Relaxed surfaces of CaSr2O3 (P-3m1)

Miller indices refer to the conventional cell with roughly a = 3.5 Å, c = 8.7 Å. A slab's termination, or an adsorbate's site, needn't be the most stable one. Unless it was free, the lattice is the bulk crystal's, which may come from another functional.

A (01-12) slab (5 Ca, 15 O and 10 Sr atoms), relaxed in r2SCAN+rVV10:
30
Lattice="3.5479 0 0 0 10.6649 0 0 0 25.5728" pbc="T T F"
Sr 1.774 5.376 7.691
Sr 1.774 1.712 7.755
O 0 3.541 7.777
O 0 7.227 7.814
Ca 1.774 8.928 7.916
O 0 10.581 7.927
O 1.774 5.323 10.217
O 1.774 8.986 10.249
Ca 0 0.021 10.293
O 1.774 1.686 10.294
Sr 0 3.503 10.264
Sr 0 7.137 10.261
O 0 0.095 12.741
Ca 1.774 1.77 12.786
O 0 3.446 12.832
Sr 1.774 5.27 12.801
O 0 7.103 12.786
Sr 1.774 8.936 12.771
Sr 0 0.037 15.308
O 1.774 1.855 15.279
Ca 0 3.52 15.279
O 1.774 5.22 15.323
Sr 0 7.069 15.312
O 1.774 8.883 15.356
O 0 3.625 17.646
Ca 1.774 5.277 17.656
O 0 -0.001 17.795
Sr 1.774 1.829 17.818
O 0 6.979 17.759
Sr 1.774 8.829 17.882
